Relaxed structures from a DFT study of TiBr4 adsorbed on α-cristobalite SiO2(101) with 2.4 OSiMe3 and 2.4 OH per nm²

They can include metastable forms and reference structures, such as a clean host or a free molecule. Learned potentials proposed many of the starting structures, and made any amorphous part.

A slab (Br4C12H48O64Si36Ti), relaxed in r2SCAN+rVV10 with the first 40 atoms held:
165
Lattice="12.8567 0 0 -2.0524 12.6918 0 0 0 33" pbc="T T F"
H 7.08 2.814 5
H 3.353 5.987 5
H -0.375 9.16 5
H 8.755 12.333 5
H 1.73 0.184 5.474
H 10.859 3.357 5.474
H 7.132 6.53 5.474
H 3.405 9.703 5.474
O 5.86 1.102 6.332
O 2.133 4.275 6.332
O 11.262 7.448 6.332
O 7.535 10.621 6.332
Si 6.589 2.542 6.355
Si 2.862 5.715 6.355
Si -0.866 8.888 6.355
Si 8.264 12.061 6.355
Si 2.254 0.294 6.843
O 9.267 0.518 6.773
Si 11.383 3.467 6.843
O 5.539 3.691 6.773
Si 7.656 6.64 6.843
O 1.812 6.864 6.773
Si 3.929 9.813 6.843
O 10.941 10.037 6.773
O 0 2.816 6.898
O 9.129 5.989 6.898
O 5.402 9.162 6.898
O 1.675 12.335 6.898
Si 5.232 0.017 7.345
O 2.383 1.84 7.29
Si 1.505 3.19 7.345
O 11.512 5.013 7.29
Si 10.634 6.363 7.345
O 7.785 8.186 7.29
Si 6.907 9.536 7.345
O 4.058 11.358 7.29
O 7.806 2.577 7.414
O 4.078 5.75 7.414
O 0.351 8.923 7.414
O 9.48 12.096 7.414
Si 9.106 1.722 7.836
Si 5.378 4.894 7.839
Si 1.648 8.067 7.832
Si 10.777 11.234 7.85
O 10.412 2.671 7.865
O 6.682 5.845 7.863
O 2.955 9.016 7.864
O -0.777 12.193 7.867
O 5.25 0.632 8.849
O 10.682 6.99 8.834
O 6.961 10.159 8.842
O 1.496 3.779 8.869
O 8.918 1.111 9.311
O 5.185 4.282 9.314
O 1.431 7.443 9.296
O 10.579 10.629 9.334
O 9.806 4.958 10.236
O 6.002 8.131 10.171
O 2.151 11.352 10.188
Si 4.871 0.124 10.342
Si 10.366 6.472 10.331
Si 6.591 9.627 10.323
O 0.595 1.833 10.37
Si 1.219 3.332 10.402
O 3.722 6.906 10.512
O 7.475 3.798 10.569
O 11.144 0.582 10.67
Si 5.949 4.289 10.735
Si 2.224 7.466 10.697
O -0.073 10.037 10.691
Si 9.614 1.108 10.762
Si -1.586 10.584 10.795
O 9.226 7.402 10.996
O 5.463 10.568 10.996
O 3.799 1.105 11.052
Si 8.932 4.025 11.236
O 0.135 4.271 11.166
O 11.702 6.554 11.225
Si 5.168 7.179 11.182
Si 1.424 10.342 11.229
O 6.184 0.108 11.274
Si 12.616 0.802 11.279
O 2.576 3.388 11.268
O 2.277 8.97 11.287
O 7.877 9.642 11.289
O 9.665 2.594 11.397
O 5.948 5.779 11.372
O -1.531 12.09 11.417
O 8.77 0.113 11.688
O 5.179 3.267 11.705
O 1.446 6.498 11.71
O 10.428 9.624 11.768
Si 3.775 2.49 11.892
Si 0.048 5.719 11.91
Si 9.076 8.744 11.897
Si 5.365 11.938 11.859
O 8.856 4.664 12.719
O 5.044 7.839 12.656
H 4.736 8.748 12.732
O 1.447 10.93 12.731
O 12.522 1.445 12.817
H 12.172 2.353 12.845
H 8.519 5.56 12.817
H 0.832 11.624 12.996
H -0.121 8.657 13.19
O 8.787 8.3 13.402
O 5.165 11.567 13.407
H 6.551 1.945 13.541
O 3.56 2.225 13.462
O -0.177 5.59 13.494
H 4.103 5.324 13.641
H 8.247 1.628 13.921
H 11.17 8.296 13.907
Br 8.651 11.72 13.879
H 5.552 4.443 14.129
H 2.407 7.369 14.091
C -0.62 8.345 14.111
C 7.226 1.559 14.31
C 4.543 4.724 14.44
H 1.185 3.946 14.462
H 4.38 0.005 14.563
Si 0.087 6.734 14.699
H 6.448 9.733 14.721
Si 3.553 3.194 14.827
H 7.396 5.771 14.776
H -0.453 9.138 14.845
Br -0.636 12.512 14.848
Si 4.794 12.48 14.766
Ti 12.034 0.64 14.881
H 5.838 8.082 14.85
H 2.826 11.051 14.945
Br 10.963 2.786 14.959
C 1.899 7.041 15.001
Si 8.294 8.077 14.977
H 9.137 5.712 15.067
H 7.178 2.233 15.168
C 6.592 8.776 15.223
C 3.019 12.104 15.16
C 1.786 3.538 15.274
H 4.631 5.367 15.319
C 8.22 6.247 15.315
H 2.439 6.187 15.4
H 1.325 2.61 15.616
H 1.98 7.855 15.729
H 9.763 9.892 15.862
H 1.738 4.235 16.114
H 11.046 5.973 16.11
C 9.508 8.871 16.145
H 6.871 11.903 16.074
H 5.308 2.038 16.213
C -0.735 6.096 16.239
H 10.434 8.303 16.223
C 5.798 11.976 16.248
H 2.803 12.282 16.214
C 4.273 2.355 16.32
H 6.42 8.929 16.291
H 8.028 6.097 16.382
H -0.33 5.127 16.533
H 3.674 1.495 16.624
H 5.45 11.026 16.656
H 7.696 0.047 17.019
H 4.233 3.085 17.135
H -0.575 6.793 17.067
H 9.06 8.908 17.142
Br 11.656 0.163 17.158

A slab (Br4C12H48O64Si36Ti), relaxed in r2SCAN+rVV10 with the first 40 atoms held:
165
Lattice="12.8567 0 0 -2.0524 12.6918 0 0 0 33" pbc="T T F"
H 7.08 2.814 5
H 3.353 5.987 5
H -0.375 9.16 5
H 8.755 12.333 5
H 1.73 0.184 5.474
H 10.859 3.357 5.474
H 7.132 6.53 5.474
H 3.405 9.703 5.474
O 5.86 1.102 6.332
O 2.133 4.275 6.332
O 11.262 7.448 6.332
O 7.535 10.621 6.332
Si 6.589 2.542 6.355
Si 2.862 5.715 6.355
Si -0.866 8.888 6.355
Si 8.264 12.061 6.355
Si 2.254 0.294 6.843
O 9.267 0.518 6.773
Si 11.383 3.467 6.843
O 5.539 3.691 6.773
Si 7.656 6.64 6.843
O 1.812 6.864 6.773
Si 3.929 9.813 6.843
O 10.941 10.037 6.773
O 0 2.816 6.898
O 9.129 5.989 6.898
O 5.402 9.162 6.898
O 1.675 12.335 6.898
Si 5.232 0.017 7.345
O 2.383 1.84 7.29
Si 1.505 3.19 7.345
O 11.512 5.013 7.29
Si 10.634 6.363 7.345
O 7.785 8.186 7.29
Si 6.907 9.536 7.345
O 4.058 11.358 7.29
O 7.806 2.577 7.414
O 4.078 5.75 7.414
O 0.351 8.923 7.414
O 9.48 12.096 7.414
Si 9.106 1.722 7.836
Si 5.378 4.894 7.839
Si 1.648 8.067 7.832
Si 10.777 11.234 7.85
O 10.412 2.671 7.865
O 6.682 5.845 7.863
O 2.955 9.016 7.864
O -0.777 12.193 7.867
O 5.25 0.632 8.849
O 10.682 6.99 8.834
O 6.961 10.158 8.842
O 1.496 3.779 8.869
O 8.918 1.111 9.311
O 5.185 4.282 9.314
O 1.431 7.443 9.296
O 10.579 10.629 9.334
O 9.805 4.958 10.234
O 6.001 8.132 10.172
O 2.151 11.352 10.188
Si 4.872 0.124 10.341
Si 10.366 6.472 10.33
Si 6.591 9.627 10.324
O 0.596 1.833 10.37
Si 1.219 3.332 10.402
O 3.722 6.905 10.514
O 7.474 3.798 10.569
O 11.145 0.583 10.671
Si 5.949 4.289 10.735
Si 2.224 7.467 10.698
O -0.073 10.037 10.691
Si 9.614 1.109 10.762
Si -1.585 10.584 10.795
O 9.225 7.402 10.994
O 5.464 10.569 10.995
O 3.799 1.105 11.051
Si 8.931 4.026 11.234
O 0.135 4.271 11.166
O 11.701 6.553 11.225
Si 5.168 7.179 11.183
Si 1.425 10.343 11.229
O 6.184 0.109 11.274
Si 12.617 0.802 11.278
O 2.577 3.388 11.268
O 2.278 8.971 11.288
O 7.877 9.642 11.29
O 9.664 2.595 11.397
O 5.949 5.779 11.372
O -1.531 12.09 11.417
O 8.77 0.114 11.689
O 5.179 3.268 11.706
O 1.445 6.499 11.71
O 10.428 9.624 11.768
Si 3.774 2.49 11.891
Si 0.047 5.719 11.91
Si 9.076 8.744 11.897
Si 5.366 11.939 11.859
O 8.856 4.666 12.717
O 5.044 7.837 12.658
H 4.737 8.746 12.736
O 1.448 10.931 12.73
O 12.523 1.446 12.816
H 12.173 2.353 12.844
H 8.516 5.561 12.814
H 0.834 11.626 12.995
H -0.117 8.656 13.186
O 8.789 8.299 13.401
O 5.166 11.566 13.407
H 6.539 1.941 13.545
O 3.559 2.222 13.46
O -0.177 5.59 13.494
H 4.122 5.317 13.652
H 8.236 1.63 13.921
H 11.175 8.302 13.908
Br 8.653 11.719 13.88
H 5.563 4.424 14.144
H 2.408 7.372 14.086
C -0.614 8.347 14.109
C 7.217 1.558 14.312
H 1.188 3.948 14.46
C 4.554 4.71 14.452
H 2.325 12.683 14.571
Si 0.09 6.735 14.697
H 6.45 9.732 14.719
Si 3.553 3.186 14.829
H 7.396 5.772 14.774
H -0.443 9.141 14.842
Br -0.636 12.513 14.845
Si 4.793 12.476 14.767
Ti 12.034 0.642 14.879
H 5.84 8.082 14.857
H 2.832 11.037 14.947
Br 10.96 2.786 14.954
C 1.904 7.038 14.995
Si 8.296 8.077 14.977
H 9.137 5.709 15.065
H 7.168 2.23 15.171
C 6.596 8.777 15.224
C 3.021 12.091 15.164
C 1.787 3.538 15.273
H 4.642 5.35 15.333
C 8.22 6.246 15.313
H 2.445 6.18 15.385
H 1.321 2.611 15.615
H 1.989 7.847 15.729
H 9.754 9.896 15.87
H 1.74 4.235 16.112
H 11.05 5.978 16.111
C 9.51 8.87 16.145
H 6.875 11.91 16.072
H 5.297 2.018 16.219
C -0.73 6.099 16.239
H 10.442 8.311 16.214
C 5.803 11.977 16.248
H 2.807 12.264 16.219
C 4.262 2.336 16.322
H 6.427 8.935 16.292
H 8.029 6.095 16.38
H -0.327 5.129 16.533
H 3.66 1.476 16.617
H 5.46 11.026 16.656
H 7.697 0.047 17.019
H 4.218 3.062 17.14
H -0.568 6.796 17.067
H 9.066 8.895 17.145
Br 11.659 0.17 17.157

A slab (Br4C12H48O64Si36Ti), relaxed in r2SCAN+rVV10 with the first 40 atoms held:
165
Lattice="12.8567 0 0 -2.0524 12.6918 0 0 0 33" pbc="T T F"
H 7.08 2.814 5
H 3.353 5.987 5
H -0.375 9.16 5
H 8.755 12.333 5
H 1.73 0.184 5.474
H 10.859 3.357 5.474
H 7.132 6.53 5.474
H 3.405 9.703 5.474
O 5.86 1.102 6.332
O 2.133 4.275 6.332
O 11.262 7.448 6.332
O 7.535 10.621 6.332
Si 6.589 2.542 6.355
Si 2.862 5.715 6.355
Si -0.866 8.888 6.355
Si 8.264 12.061 6.355
Si 2.254 0.294 6.843
O 9.267 0.518 6.773
Si 11.383 3.467 6.843
O 5.539 3.691 6.773
Si 7.656 6.64 6.843
O 1.812 6.864 6.773
Si 3.929 9.813 6.843
O 10.941 10.037 6.773
O 0 2.816 6.898
O 9.129 5.989 6.898
O 5.402 9.162 6.898
O 1.675 12.335 6.898
Si 5.232 0.017 7.345
O 2.383 1.84 7.29
Si 1.505 3.19 7.345
O 11.512 5.013 7.29
Si 10.634 6.363 7.345
O 7.785 8.186 7.29
Si 6.907 9.536 7.345
O 4.058 11.358 7.29
O 7.806 2.577 7.414
O 4.078 5.75 7.414
O 0.351 8.923 7.414
O 9.48 12.096 7.414
Si 9.104 1.724 7.831
Si 5.377 4.891 7.848
Si 1.648 8.068 7.84
O 10.411 2.671 7.866
O 6.681 5.845 7.866
O 2.957 9.015 7.866
Si 10.777 11.234 7.856
O -0.774 12.189 7.866
O 5.282 0.627 8.838
O 1.531 3.801 8.847
O 10.689 6.999 8.828
O 6.925 10.148 8.851
O 8.879 1.123 9.303
O 5.185 4.298 9.338
O 1.421 7.489 9.326
O 10.581 10.646 9.349
O 9.567 5.083 10.193
Si 4.815 0.203 10.321
O 0.469 1.895 10.292
Si 1.104 3.381 10.348
Si 10.224 6.558 10.308
O 5.821 8.25 10.263
Si 6.479 9.725 10.347
O 2.078 11.43 10.256
O 11.082 0.577 10.667
Si 9.589 1.176 10.746
O 3.596 6.93 10.706
O 3.716 1.262 10.845
O 7.354 3.775 10.782
Si 5.845 4.343 10.813
Si 2.104 7.536 10.785
O -0.136 10.096 10.815
Si -1.643 10.675 10.841
O -0.004 4.403 10.933
O 9.115 7.594 10.851
O 5.38 10.751 10.949
O 6.073 0.246 11.329
Si 12.539 0.895 11.295
O 9.688 2.69 11.31
O 2.375 3.447 11.341
Si 8.869 4.081 11.259
O 11.48 6.59 11.317
Si 5.07 7.243 11.285
Si 1.364 10.434 11.32
O 5.898 5.86 11.385
O 2.192 9.043 11.375
O 7.733 9.754 11.36
O -1.571 12.189 11.417
O 8.697 0.275 11.727
Si 3.612 2.53 11.841
O 4.961 3.421 11.796
O 1.225 6.623 11.771
O 10.311 9.761 11.818
Si -0.119 5.729 11.857
Si 8.974 8.849 11.867
Si 5.294 12.092 11.855
O 12.45 1.513 12.792
O 8.962 4.695 12.756
O 5.029 7.849 12.791
O 1.406 11.058 12.817
H 12.105 2.404 12.905
H 8.481 5.506 12.947
H 4.594 8.697 12.927
H 1.086 11.956 12.955
O 3.371 1.972 13.327
O 8.722 8.284 13.345
O -0.316 5.322 13.398
O 5.143 11.754 13.421
H 7.666 2.236 13.574
H -0.106 8.423 13.625
H 6.007 1.777 13.947
H 11.054 8.044 13.936
H 6.603 6.066 13.974
H 9.939 0.647 14.063
H 6.386 9.836 14.158
C 7.029 1.769 14.329
H 3.84 4.9 14.296
C -0.799 7.987 14.353
H 0.956 3.564 14.451
H 2.156 6.769 14.63
Si 7.628 0.043 14.709
H 5.233 3.933 14.773
Si -0.256 6.262 14.781
C 7.241 6.286 14.833
Si 7.952 8.007 14.789
C 9.48 0.113 14.897
Si 3.181 2.572 14.871
H 7.993 5.501 14.94
C 4.185 4.136 14.997
H 7.888 11.819 14.954
H 0.819 1.921 15.076
C 6.615 9.268 15.059
H 7.068 2.404 15.219
C 1.373 2.857 15.169
H -0.766 8.624 15.241
Br -1.81 11.717 15.202
C 1.487 6.409 15.417
H 5.69 8.797 15.397
H 10.5 5.251 15.613
H 6.594 6.223 15.714
H 9.738 0.65 15.815
H 1.892 5.479 15.808
H 6.93 9.977 15.826
H 3.321 0.316 15.875
H 4.885 1.134 15.941
C 3.811 1.279 16.044
H 4.132 4.565 16.001
C 11.517 5.362 15.998
H 3.736 11.716 16.018
H 9.959 7.405 16.148
H 9.709 9.146 16.07
H 1.209 3.251 16.174
H 11.914 4.358 16.161
H 1.506 7.15 16.223
C 9.2 8.184 16.154
C 4.763 12.022 16.226
H 5.301 11.149 16.594
H 6.789 0.067 17.033
H 11.468 5.865 16.966
H 3.613 1.572 17.078
H 8.693 8.159 17.123
Ti 10.896 11.609 17.512
Br 8.683 11.347 18.183
Br -0.67 9.828 18.265
Br 0.876 0.895 18.442

A slab (Br4C12H48O64Si36Ti), relaxed in r2SCAN+rVV10 with the first 40 atoms held:
165
Lattice="12.8567 0 0 -2.0524 12.6918 0 0 0 33" pbc="T T F"
H 7.08 2.814 5
H 3.353 5.987 5
H -0.375 9.16 5
H 8.755 12.333 5
H 1.73 0.184 5.474
H 10.859 3.357 5.474
H 7.132 6.53 5.474
H 3.405 9.703 5.474
O 5.86 1.102 6.332
O 2.133 4.275 6.332
O 11.262 7.448 6.332
O 7.535 10.621 6.332
Si 6.589 2.542 6.355
Si 2.862 5.715 6.355
Si -0.866 8.888 6.355
Si 8.264 12.061 6.355
Si 2.254 0.294 6.843
O 9.267 0.518 6.773
Si 11.383 3.467 6.843
O 5.539 3.691 6.773
Si 7.656 6.64 6.843
O 1.812 6.864 6.773
Si 3.929 9.813 6.843
O 10.941 10.037 6.773
O 0 2.816 6.898
O 9.129 5.989 6.898
O 5.402 9.162 6.898
O 1.675 12.335 6.898
Si 5.232 0.017 7.345
O 2.383 1.84 7.29
Si 1.505 3.19 7.345
O 11.512 5.013 7.29
Si 10.634 6.363 7.345
O 7.785 8.186 7.29
Si 6.907 9.536 7.345
O 4.058 11.358 7.29
O 7.806 2.577 7.414
O 4.078 5.75 7.414
O 0.351 8.923 7.414
O 9.48 12.096 7.414
Si 9.103 1.722 7.831
Si 5.374 4.888 7.849
Si 1.651 8.068 7.836
Si 10.779 11.24 7.838
O 10.41 2.671 7.864
O 6.678 5.846 7.867
O 2.957 9.017 7.864
O -0.772 12.19 7.863
O 5.282 0.64 8.835
O 1.57 3.811 8.842
O 10.655 6.974 8.851
O 6.9 10.123 8.871
O 8.886 1.1 9.296
O 5.174 4.284 9.334
O 1.462 7.457 9.311
O 10.584 10.628 9.313
O 0.621 1.774 10.165
O 9.615 4.997 10.186
O 2.365 11.295 10.241
Si 4.975 0.119 10.332
Si 1.204 3.272 10.321
Si 10.281 6.461 10.343
O 6.004 8.172 10.365
Si 6.629 9.67 10.405
O 11.187 0.574 10.5
O 0.024 10.149 10.553
Si 9.685 1.12 10.694
O 7.384 3.694 10.679
O 3.691 6.93 10.666
Si -1.502 10.632 10.731
Si 5.871 4.238 10.791
Si 2.159 7.449 10.762
O 3.835 1.046 11.003
O 0.069 4.209 10.986
O 9.21 7.439 11.058
O 6.315 0.199 11.22
Si 12.632 0.833 11.176
Si 8.878 3.995 11.227
Si 1.477 10.367 11.232
O 5.546 10.603 11.18
O 9.725 2.619 11.299
O 2.486 3.286 11.294
O 11.593 6.44 11.278
Si 5.163 7.147 11.275
O 7.988 9.721 11.269
O 5.922 5.742 11.419
O 2.201 8.933 11.403
O -1.51 12.119 11.373
O 8.919 0.134 11.697
O 1.319 6.446 11.686
O 10.594 9.603 11.7
O 5.037 3.273 11.766
Si 3.688 2.391 11.901
Si -0.029 5.574 11.856
Si 9.19 8.827 11.893
Si 5.464 12.059 11.91
O 12.509 1.494 12.649
H 12.209 2.405 12.73
O 8.89 4.59 12.726
O 1.387 11.007 12.715
O 5.069 7.796 12.81
H 4.744 8.712 12.834
H 1.063 11.908 12.805
H 8.281 5.293 12.979
H 7.325 2.32 13.158
O 3.409 1.95 13.408
O -0.224 5.184 13.4
O 8.986 8.566 13.465
O 5.246 11.953 13.498
H -0.877 8.247 13.593
H 9.7 11.637 13.695
H 5.794 1.966 13.946
Br 3.258 5.389 13.875
H 9.862 1.188 14.004
H 0.818 7.918 13.966
C 6.868 2.021 14.104
H 11.093 10.681 14.204
C -0.202 7.847 14.355
H 6.686 10.36 14.466
C 10.09 11.002 14.494
H 9.8 6.295 14.573
Si 7.607 0.419 14.68
H 0.512 1.613 14.833
H 7.065 2.824 14.819
H 1.057 3.29 14.775
Si -0.591 6.069 14.777
Si 9.021 9.515 14.842
C 9.43 0.737 14.899
H 10.295 4.642 14.933
Br 6.829 6.215 14.864
Ti 4.583 7.006 14.883
H 0.12 12.045 14.879
Si 2.963 1.711 14.995
Br 3.56 9.172 14.965
H 1.878 12.09 15.028
H 7.964 12.547 15.146
C 1.23 2.321 15.247
C 10.49 5.692 15.164
H -0.249 8.506 15.224
C 7.272 9.947 15.287
C 0.953 12.575 15.348
H 10.184 11.625 15.389
H 9.551 1.456 15.716
H 6.768 9.05 15.653
H 4.414 3.58 15.804
C 4.154 2.576 16.138
H 1.483 5.452 16.074
H 7.263 10.668 16.106
C 0.411 5.528 16.249
H 10.272 5.854 16.22
H 10.713 8.277 16.235
H 3.715 12.376 16.178
H 5.08 2.015 16.263
H 1.033 2.428 16.316
C 9.686 8.621 16.329
C 4.796 12.492 16.26
H 0.86 12.424 16.428
H 5.207 11.524 16.549
H 0.058 4.571 16.636
H 9.057 7.773 16.602
H 0.261 6.274 17.036
H 7.048 0.507 17.071
H 3.689 2.668 17.124
Br 4.182 6.522 17.154
H 9.651 9.335 17.159
